Relaxed structures from a DFT study of randomly placed Ge atoms on Si sites in CoSi2 (Fm-3m); 2.9 per 100 lattice sites, or 4% of the Si sites

They can include metastable forms, forms that only their symmetry keeps from distorting, and reference structures, such as a clean host or a free molecule. Many lattices were held, and may come from another functional. Learned potentials proposed many of the starting structures, and made any amorphous part.

A periodic cell (69 Co, 6 Ge and 132 Si atoms), relaxed in PBEsol with the lattice free:
207
Lattice="5.3113 -8.0026 8.0246 -10.6144 -7.9905 -2.6681 7.9428 -7.9726 -10.6532" pbc="T T T"
Si -1.354 -14.645 -11.98
Co -0.036 -15.993 -10.671
Co 2.639 -13.261 -10.69
Co 5.301 -10.632 -10.65
Co -2.673 -13.304 -10.649
Si -1.34 -17.309 -9.311
Si 1.307 -17.332 -9.314
Si -3.993 -14.644 -9.315
Si -1.375 -14.636 -9.316
Ge 1.288 -14.638 -9.315
Ge 3.985 -14.631 -9.312
Si -1.346 -11.97 -9.318
Si 1.305 -11.935 -9.314
Si 3.974 -11.941 -9.314
Si 3.967 -9.304 -9.318
Si 6.628 -9.311 -9.313
Co -0.014 -18.64 -7.977
Co -2.665 -15.974 -7.98
Co -5.316 -13.31 -7.988
Co -0.036 -13.28 -7.96
Co 5.316 -13.28 -7.956
Co -2.669 -10.64 -7.989
Co 2.644 -10.636 -7.98
Co 7.951 -10.643 -7.979
Co 5.302 -7.981 -7.982
Co 2.637 -16.008 -7.937
Si -3.993 -14.639 -6.654
Si -6.648 -11.976 -6.66
Si -3.989 -11.981 -6.657
Si 1.32 -11.972 -6.65
Si -3.996 -9.315 -6.659
Si -1.332 -9.318 -6.659
Si 1.315 -9.307 -6.652
Si 3.969 -6.648 -6.655
Si 1.308 -19.968 -6.64
Si 3.934 -19.971 -6.635
Si -1.343 -17.304 -6.649
Si 1.307 -17.317 -6.634
Si 3.965 -17.306 -6.624
Si -1.34 -14.644 -6.646
Si 1.307 -14.635 -6.615
Si 3.975 -14.641 -6.612
Si 6.617 -14.633 -6.634
Si -1.352 -11.964 -6.645
Si 3.966 -11.966 -6.644
Si 6.635 -11.971 -6.636
Si 9.269 -11.976 -6.646
Si 3.977 -9.313 -6.649
Si 6.623 -9.311 -6.649
Co 2.635 -18.637 -5.298
Co -0.016 -15.977 -5.313
Co 5.297 -15.974 -5.298
Co -2.668 -13.31 -5.321
Co 2.646 -13.304 -5.311
Co 7.951 -13.314 -5.306
Co -5.318 -10.65 -5.331
Co -0.009 -10.641 -5.32
Co 5.301 -10.643 -5.315
Co -2.655 -7.992 -5.324
Co 2.649 -7.979 -5.323
Si 1.342 -19.977 -3.963
Si 3.958 -19.967 -3.958
Si -1.337 -17.286 -3.974
Si 1.309 -17.303 -3.973
Si 3.969 -17.309 -3.97
Si 6.615 -17.3 -3.959
Si 9.287 -17.3 -3.957
Si 1.321 -14.651 -3.98
Si 6.632 -14.65 -3.97
Si 11.938 -14.651 -3.971
Si -3.985 -14.647 -3.984
Si -1.353 -14.647 -3.989
Si 3.966 -14.64 -3.972
Si 9.271 -14.645 -3.968
Si -6.635 -11.988 -3.995
Si -3.996 -11.98 -3.995
Si -1.334 -11.985 -3.995
Si 1.315 -11.973 -4.012
Si 3.984 -11.981 -3.984
Si 6.62 -11.978 -3.983
Si 9.278 -11.985 -3.998
Si -9.289 -9.328 -3.996
Si -6.646 -9.325 -4.001
Si -3.983 -9.329 -3.998
Si -1.335 -9.315 -3.99
Si 1.327 -9.313 -3.993
Si 3.98 -9.302 -3.993
Si 6.622 -9.311 -3.983
Si -3.98 -6.664 -3.995
Si -1.325 -6.659 -3.997
Si 3.976 -6.654 -3.988
Si 1.322 -6.648 -3.995
Si 1.323 -3.992 -3.992
Si 6.611 -19.96 -3.944
Co -5.313 -13.315 -2.659
Co -0.031 -13.338 -2.672
Co 10.623 -13.334 -2.651
Co -7.962 -10.659 -2.666
Co -2.661 -10.656 -2.667
Co 2.675 -10.624 -2.672
Co 7.931 -10.631 -2.662
Co -5.308 -8.003 -2.664
Co 0.001 -7.981 -2.665
Co 5.302 -7.978 -2.65
Co -2.645 -5.325 -2.663
Co 2.65 -5.32 -2.66
Co 0.006 -18.624 -2.616
Co 5.285 -18.634 -2.629
Co -2.669 -15.98 -2.644
Co 2.644 -15.978 -2.645
Co 7.951 -15.978 -2.629
Co 5.305 -13.318 -2.648
Si -6.64 -6.663 -1.361
Si -3.977 -6.663 -1.362
Si 1.314 -19.973 -1.294
Si -1.347 -17.31 -1.305
Si 1.326 -17.312 -1.3
Si 3.961 -17.306 -1.299
Si 6.627 -17.312 -1.298
Si -1.335 -14.66 -1.314
Si 1.312 -14.678 -1.311
Si 3.99 -14.664 -1.317
Si 9.284 -14.679 -1.295
Si -3.996 -14.648 -1.32
Si 6.62 -14.648 -1.303
Si 11.93 -14.649 -1.295
Si -6.643 -11.988 -1.329
Si -3.984 -11.994 -1.328
Si -1.367 -11.986 -1.327
Ge 1.328 -11.989 -1.342
Si 4.001 -11.979 -1.316
Si 6.606 -11.987 -1.308
Ge 9.274 -11.981 -1.304
Si -9.296 -9.332 -1.34
Si -6.633 -9.337 -1.333
Si -3.985 -9.329 -1.331
Si -1.328 -9.322 -1.345
Si 1.325 -9.283 -1.325
Si 3.984 -9.313 -1.315
Si 6.62 -9.311 -1.315
Si -1.324 -6.653 -1.331
Si 1.329 -6.653 -1.328
Si 3.973 -6.648 -1.324
Si -3.969 -3.98 -1.334
Si -1.32 -3.995 -1.328
Si 1.322 -3.99 -1.331
Co -0.014 -15.989 0.025
Co 5.303 -15.987 0.031
Co 2.693 -13.36 0.022
Co -2.664 -13.329 0.013
Co -5.308 -10.666 0.001
Co -0.035 -10.614 0.011
Co 5.305 -10.643 0.024
Co -2.634 -8.01 -0.018
Co 2.657 -7.979 0.012
Co 0.004 -5.323 0.005
Co -0.002 -0.004 -0.001
Co 7.935 -13.338 0.051
Si -6.63 -12 1.342
Si -3.991 -11.995 1.345
Si -1.356 -11.994 1.323
Si -3.982 -9.356 1.334
Si 1.333 -9.292 1.35
Si 3.978 -9.31 1.35
Si -1.291 -6.661 1.34
Si 1.328 -6.651 1.345
Si 3.985 -6.659 1.35
Si -1.322 -3.991 1.338
Si 1.333 -4 1.34
Si -1.333 -17.324 1.361
Si -3.982 -14.662 1.353
Si -1.345 -14.663 1.352
Si 1.333 -14.697 1.354
Si 3.984 -14.662 1.371
Si 6.626 -14.662 1.371
Ge 1.325 -11.988 1.377
Si 4.013 -11.989 1.36
Si 6.625 -11.983 1.363
Si 9.282 -11.991 1.396
Si -1.335 -9.312 1.353
Si 6.63 -9.323 1.362
Co -2.666 -15.995 2.689
Co -0.004 -13.376 2.693
Co -5.308 -13.327 2.678
Co 5.308 -13.322 2.699
Co 7.95 -10.657 2.698
Co -2.671 -10.642 2.669
Co 2.68 -10.63 2.707
Co 0.004 -7.988 2.684
Co 5.304 -7.989 2.687
Co 2.654 -5.33 2.679
Si -3.991 -14.661 4.018
Si -1.336 -14.7 4.028
Ge -1.331 -11.993 4.026
Si 3.987 -11.988 4.028
Si -1.32 -9.302 4.018
Si 1.328 -9.315 4.021
Si 3.994 -9.322 4.032
Si 6.621 -9.326 4.023
Si 1.337 -6.666 4.017
Si 3.975 -6.661 4.015
Si 1.361 -11.991 4.056
Co -2.682 -13.347 5.376
Co 5.309 -10.662 5.363
Co 0.023 -10.636 5.376
Co 2.659 -7.994 5.354
Si 3.981 -9.329 6.689

A periodic cell (69 Co, 6 Ge and 132 Si atoms), relaxed in PBEsol with the lattice free:
207
Lattice="8.0036 7.9999 -5.3207 -10.6594 7.9924 -2.6534 -0.005 7.9896 13.2787" pbc="T T T"
Si -3.992 14.659 -6.643
Si -1.329 14.665 -6.611
Co 7.982 8.017 -5.303
Co -0.002 10.651 -5.309
Co -2.663 13.326 -5.314
Si 4.007 6.667 -3.993
Si -3.988 9.326 -3.983
Si -1.33 9.326 -3.98
Si 1.333 9.32 -3.988
Si 4.004 9.331 -3.994
Si 6.666 9.339 -3.986
Ge -6.656 11.995 -3.985
Si -3.964 11.994 -3.982
Si -1.329 11.989 -3.99
Si 1.338 11.991 -3.988
Si 3.993 11.983 -3.996
Si -3.991 14.662 -3.989
Si -1.324 14.662 -3.989
Si 1.336 14.657 -3.992
Co 2.654 5.354 -2.681
Co 0.002 7.994 -2.654
Co 5.338 8.003 -2.667
Co -2.659 10.66 -2.653
Co 2.661 10.651 -2.665
Co 0.001 13.32 -2.669
Co -2.654 15.992 -2.665
Co -5.316 8.001 -2.64
Co -8.004 10.644 -2.629
Co -5.304 13.349 -2.637
Si -3.998 4.001 -1.324
Si -1.335 4 -1.323
Si 1.315 4.01 -1.326
Si -6.659 6.668 -1.32
Si -3.996 6.662 -1.321
Si -1.326 6.669 -1.326
Si 1.337 6.666 -1.331
Si 4.005 6.697 -1.333
Si -9.328 9.322 -1.321
Si -6.656 9.327 -1.317
Si -3.99 9.339 -1.323
Si -1.328 9.329 -1.33
Si 1.333 9.328 -1.329
Si 3.999 9.326 -1.337
Si 6.673 9.327 -1.336
Si -6.653 11.999 -1.297
Si -3.989 11.996 -1.328
Si -1.327 11.996 -1.332
Si 1.331 11.986 -1.339
Si 4.002 11.958 -1.336
Si -3.984 14.669 -1.325
Si -1.332 14.655 -1.338
Si 1.305 14.657 -1.34
Si -3.992 17.312 -1.332
Si -1.323 17.325 -1.338
Co -2.669 2.666 0.001
Co -5.333 5.328 0.005
Co 0.006 5.334 0.002
Co -7.992 7.997 0.008
Co -2.661 8.005 -0.002
Co 2.668 7.999 -0.002
Co 5.333 10.647 -0.002
Co -5.321 10.666 0.004
Co 0.001 10.662 -0.007
Co -2.656 13.329 -0.004
Co 2.643 13.295 0.012
Co -5.326 15.988 0.002
Co 0.001 15.988 -0.011
Co -2.662 18.644 -0.008
Si -1.321 3.99 1.321
Si 1.333 3.999 1.331
Si -3.994 6.665 1.298
Si -1.332 6.665 1.3
Si 1.339 6.668 1.326
Si 4 6.667 1.327
Si -9.325 9.325 1.331
Si -6.663 9.338 1.322
Si -3.995 9.33 1.327
Si -1.329 9.335 1.324
Si 1.341 9.337 1.318
Si 4.001 9.326 1.329
Si -9.323 11.988 1.329
Si -6.662 11.99 1.331
Si -3.991 12.001 1.324
Si -1.326 11.995 1.321
Si 1.328 11.985 1.332
Si 3.998 11.982 1.319
Si 6.667 11.986 1.32
Si -6.654 14.659 1.328
Si -3.994 14.653 1.324
Si -1.326 14.66 1.324
Si 1.329 14.652 1.317
Si 4 14.654 1.346
Si -3.993 17.32 1.327
Si -1.336 17.309 1.316
Si 1.34 17.319 1.311
Si -1.324 19.981 1.312
Co -2.667 5.285 2.619
Co -5.353 8.014 2.632
Co 0.023 8.021 2.634
Co -2.662 10.669 2.647
Co 5.327 13.31 2.646
Co 2.66 15.982 2.644
Co -0.011 18.627 2.626
Co -2.677 21.292 2.627
Co 0.005 2.662 2.657
Co 2.666 5.334 2.657
Co -7.995 10.658 2.656
Co 2.671 10.659 2.655
Co -5.33 13.323 2.651
Co 0 13.327 2.652
Co -2.665 15.984 2.652
Co -5.327 18.649 2.654
Si -1.336 3.958 3.987
Ge -4.03 6.653 3.983
Ge -1.306 6.659 3.982
Si 1.363 6.663 3.985
Si -6.669 9.322 3.982
Si 1.34 9.332 3.982
Si 4.001 9.327 3.98
Si -3.997 9.358 3.977
Si -1.331 9.36 3.977
Si -9.325 11.974 3.993
Si -6.661 11.991 3.974
Si -3.999 11.994 3.979
Si -1.329 12 3.978
Si 1.339 11.996 3.973
Si 4 11.99 3.982
Si 6.661 11.975 3.969
Si 3.996 14.65 3.974
Si 6.667 14.628 3.97
Si -6.662 14.652 3.98
Si -3.996 14.654 3.978
Si -1.332 14.656 3.978
Si 1.332 14.653 3.981
Si -6.658 17.32 3.981
Si -3.996 17.315 3.978
Si -1.332 17.313 3.978
Si 1.33 17.288 3.98
Si -1.358 19.947 3.977
Si -3.997 19.979 3.981
Co 0.018 5.299 5.333
Co -2.671 8.026 5.345
Co 2.671 7.998 5.309
Co -5.335 10.656 5.304
Co 0.01 10.671 5.303
Co -7.991 13.316 5.306
Co -2.664 13.324 5.302
Co 2.667 13.325 5.305
Co -5.329 15.982 5.302
Co -0.004 15.984 5.312
Co 5.311 15.968 5.312
Co -2.668 18.639 5.314
Co 2.684 18.635 5.328
Co 0.002 21.315 5.35
Si 1.342 6.657 6.628
Si -4.012 9.33 6.644
Si -1.324 9.34 6.609
Si 1.334 9.328 6.629
Si -6.663 11.985 6.612
Si -4.002 11.997 6.627
Si -1.333 11.994 6.631
Si 1.334 12 6.634
Si 4.001 11.993 6.625
Si -9.326 14.645 6.608
Si -6.659 14.654 6.632
Si -3.991 14.658 6.63
Si -1.337 14.655 6.635
Si 1.335 14.655 6.634
Si 3.992 14.653 6.638
Si 6.637 14.653 6.629
Si -6.654 17.321 6.626
Si -3.993 17.306 6.636
Si -1.334 17.312 6.64
Si 1.331 17.318 6.638
Si 4.004 17.312 6.637
Si -3.994 19.98 6.635
Si -1.334 19.978 6.64
Si -1.338 6.652 6.668
Si 1.334 19.974 6.671
Co 0.02 7.978 7.943
Co -2.686 10.68 7.945
Co -5.31 13.341 7.947
Co -7.978 16.001 7.946
Co -5.31 18.63 7.948
Co 2.665 10.663 7.952
Co -0.001 13.327 7.958
Co 5.333 13.32 7.961
Co -2.663 15.981 7.97
Co 2.664 15.986 7.962
Si -4.032 9.324 9.29
Ge -1.339 9.321 9.289
Si 1.361 9.333 9.288
Ge -6.665 11.986 9.294
Si -3.973 11.991 9.302
Si -1.334 12.027 9.293
Si 1.333 11.993 9.285
Si 3.999 11.99 9.262
Ge -9.333 14.651 9.296
Si -6.632 14.678 9.3
Si -3.993 14.658 9.299
Si -1.331 14.655 9.296
Si 1.327 14.662 9.287
Si -6.658 17.295 9.3
Co 0.009 10.679 10.633
Co -2.668 13.329 10.635
Si -1.342 9.325 11.975
Si 1.329 9.353 11.951

A periodic cell (69 Co, 6 Ge and 132 Si atoms), relaxed in PBEsol with the lattice free:
207
Lattice="10.6607 -2.6734 7.9585 2.658 13.3194 -0.0062 -5.3377 2.6622 13.2704" pbc="T T T"
Co 2.661 13.313 -0.003
Si 1.337 1.326 1.324
Si 1.335 3.996 1.324
Si 1.342 6.67 1.327
Si 1.332 9.323 1.318
Si 3.989 11.981 1.322
Co 2.663 -0.009 2.649
Co 0.003 2.653 2.649
Co 2.668 5.331 2.649
Co 2.659 10.65 2.646
Co 5.321 7.989 2.651
Si 1.335 3.994 3.944
Si -1.328 1.329 3.978
Si 1.333 1.322 3.977
Si 4.001 1.321 3.969
Si 3.996 3.996 3.977
Si 1.328 6.658 3.973
Si 3.993 6.661 3.976
Si 6.654 6.658 3.975
Si 1.331 9.326 3.975
Si 3.989 9.32 3.972
Si 6.655 9.314 3.977
Si 1.326 11.978 3.974
Si 3.99 11.984 3.969
Si 6.651 11.982 3.969
Co 5.328 -0.009 5.298
Co 2.683 2.64 5.282
Co 7.973 2.682 5.287
Co -0.021 5.341 5.281
Co 5.324 5.331 5.302
Co 2.657 7.992 5.297
Co 7.989 7.981 5.299
Co 5.316 10.649 5.294
Co -0.004 10.654 5.308
Co 2.654 13.31 5.294
Si 6.663 -1.34 6.627
Si -1.336 1.321 6.632
Si 1.323 1.304 6.626
Si 3.994 1.324 6.628
Si 6.633 1.324 6.628
Ge 9.329 1.33 6.629
Si -1.362 3.998 6.633
Ge 1.324 3.985 6.628
Si 4.021 3.994 6.629
Si 6.659 3.996 6.63
Si 9.334 4.02 6.629
Si -1.332 6.651 6.638
Si 1.322 6.689 6.628
Si 3.985 6.657 6.623
Si 6.66 6.656 6.623
Si 9.328 6.658 6.624
Si 1.323 9.321 6.63
Si 3.986 9.324 6.623
Si 6.657 9.32 6.617
Si 9.329 9.306 6.623
Si 1.325 11.989 6.627
Si 3.988 11.979 6.623
Si 6.654 11.98 6.595
Co 2.646 0.01 7.943
Co 5.32 7.994 7.94
Co 10.664 7.979 7.949
Co 8.007 10.628 7.928
Co 2.652 10.652 7.948
Co 7.981 -0.025 7.97
Co -0.031 2.641 7.978
Co 5.328 2.657 7.958
Co 10.684 2.678 7.975
Co 2.666 5.34 7.971
Co 7.995 5.325 7.952
Co -0.012 7.994 7.962
Co -0.008 13.313 7.956
Si 6.656 6.655 9.247
Si 6.691 -1.348 9.29
Si 9.331 -1.346 9.284
Si -1.346 1.325 9.295
Si 1.318 1.322 9.287
Si 6.663 1.325 9.284
Si 9.335 1.323 9.309
Si 3.994 1.355 9.285
Si -1.346 3.989 9.294
Si 1.318 3.995 9.315
Si 3.98 3.986 9.279
Si 6.67 3.984 9.276
Si 9.328 3.993 9.281
Si -1.34 6.663 9.288
Si 1.316 6.655 9.286
Si 3.991 6.666 9.254
Si 9.332 6.653 9.277
Si -1.338 9.327 9.289
Si 1.316 9.334 9.279
Si 3.984 9.318 9.276
Si 6.657 9.29 9.276
Si 9.334 9.319 9.27
Si 11.99 9.31 9.28
Si -1.339 11.993 9.289
Si 1.319 11.981 9.281
Si 3.954 11.986 9.281
Ge 6.658 11.979 9.279
Co 5.35 0.009 10.634
Co -2.673 2.657 10.623
Co 2.644 2.655 10.616
Co 8 2.656 10.605
Co -0.021 5.325 10.617
Co 5.323 5.286 10.571
Co 10.662 5.321 10.604
Co -2.668 7.998 10.614
Co 2.627 8.012 10.59
Co 8.016 8.004 10.586
Co 5.299 10.633 10.62
Co 10.662 10.639 10.61
Co -0.011 10.66 10.614
Co 2.643 13.313 10.613
Si 1.317 1.324 11.944
Si 3.988 1.322 11.915
Si 6.672 1.327 11.943
Si 9.327 1.317 11.935
Si -4.002 3.99 11.948
Si -1.344 3.991 11.944
Si 1.313 3.988 11.947
Si 3.99 3.96 11.939
Si 6.666 3.962 11.935
Si 9.324 3.994 11.931
Si -1.346 6.66 11.945
Si 1.287 6.659 11.94
Ge 3.96 6.655 11.938
Ge 6.682 6.655 11.939
Si 9.357 6.65 11.937
Si -1.338 9.328 11.939
Si 1.315 9.325 11.941
Si 3.978 9.346 11.947
Si 6.657 9.345 11.936
Si 9.329 9.315 11.936
Si -1.342 11.989 11.939
Si 1.317 11.986 11.942
Si 3.972 11.977 11.934
Si 9.326 11.974 11.931
Si -1.344 14.647 11.94
Si 1.314 14.643 11.939
Si 6.655 11.982 11.966
Co 5.29 13.292 13.248
Co 7.999 -0.017 13.26
Co -0.019 2.656 13.268
Co 5.344 2.67 13.259
Co -2.672 5.322 13.274
Co 2.627 5.302 13.288
Co 8.013 5.301 13.291
Co -0.016 7.993 13.27
Co 5.321 8.023 13.308
Co 7.999 10.645 13.265
Co -2.67 10.658 13.263
Co 2.639 10.654 13.275
Co -0.016 13.315 13.268
Si 1.288 1.323 14.598
Ge 3.989 1.32 14.599
Si 6.687 1.318 14.596
Si -1.343 3.989 14.598
Si 1.312 3.983 14.603
Si 3.989 4.017 14.597
Si 6.661 3.99 14.6
Si -1.342 6.659 14.595
Si 1.316 6.658 14.597
Si 3.985 6.658 14.627
Si 6.661 6.655 14.627
Si 9.324 6.657 14.596
Si -1.345 9.325 14.593
Si 1.316 9.319 14.597
Si 3.977 9.328 14.601
Si 6.663 9.322 14.602
Si 9.324 9.311 14.59
Si 6.651 11.947 14.594
Si -1.343 11.985 14.593
Si 1.311 11.984 14.597
Si 3.98 11.978 14.597
Si 9.329 11.977 14.589
Si 1.314 14.642 14.592
Co 5.347 -0.035 15.939
Co 2.632 2.667 15.943
Co 7.991 2.656 15.928
Co -0.017 5.326 15.919
Co 5.327 5.323 15.931
Co 2.647 7.99 15.924
Co 7.995 7.99 15.926
Co 5.315 10.649 15.925
Co 2.643 13.307 15.924
Si 6.665 1.314 17.247
Si 3.989 3.987 17.223
Si 1.313 6.659 17.243
Si 3.987 9.315 17.246
Si 6.655 9.32 17.245
Si 3.98 11.978 17.246
Si 6.655 11.976 17.247
Si 9.325 11.968 17.248
Si 1.324 1.317 17.253
Si 3.994 1.318 17.278
Si 1.315 3.998 17.25
Si 6.661 3.988 17.251
Si 3.986 6.659 17.251
Si 6.662 6.657 17.252
Co 5.348 2.636 18.561
Co 5.326 7.988 18.568
Co 7.986 10.646 18.573
Co 5.314 13.301 18.569
Si 3.994 1.29 19.905
Si 6.689 3.989 19.901
Si 6.658 6.656 19.899
Si 6.659 9.312 19.896
Si 6.653 11.972 19.896
